Relaxed crystal structures

Fe4Al (I4/m), relaxed in r2SCAN:
{"group": "I4/m", "cell": {"a": 5.556, "c": 3.943}, "sites": [["Fe", "8h", 0.2021, 0.4046, 0], ["Al", "2a", 0, 0, 0]]}

FePt4 (I4/m), relaxed in r2SCAN:
{"group": "I4/m", "cell": {"a": 6.153, "c": 3.921}, "sites": [["Fe", "2a", 0, 0, 0], ["Pt", "8h", 0.2019, 0.3957, 0]]}

Fe4In (I4/m), relaxed in r2SCAN:
{"group": "I4/m", "cell": {"a": 5.759, "c": 4.095}, "sites": [["Fe", "8h", 0.1962, 0.4177, 0], ["In", "2a", 0, 0, 0]]}

FeRh4 (I4/m), relaxed in r2SCAN:
{"group": "I4/m", "cell": {"a": 5.962, "c": 3.803}, "sites": [["Fe", "2a", 0, 0, 0], ["Rh", "8h", 0.2004, 0.397, 0]]}
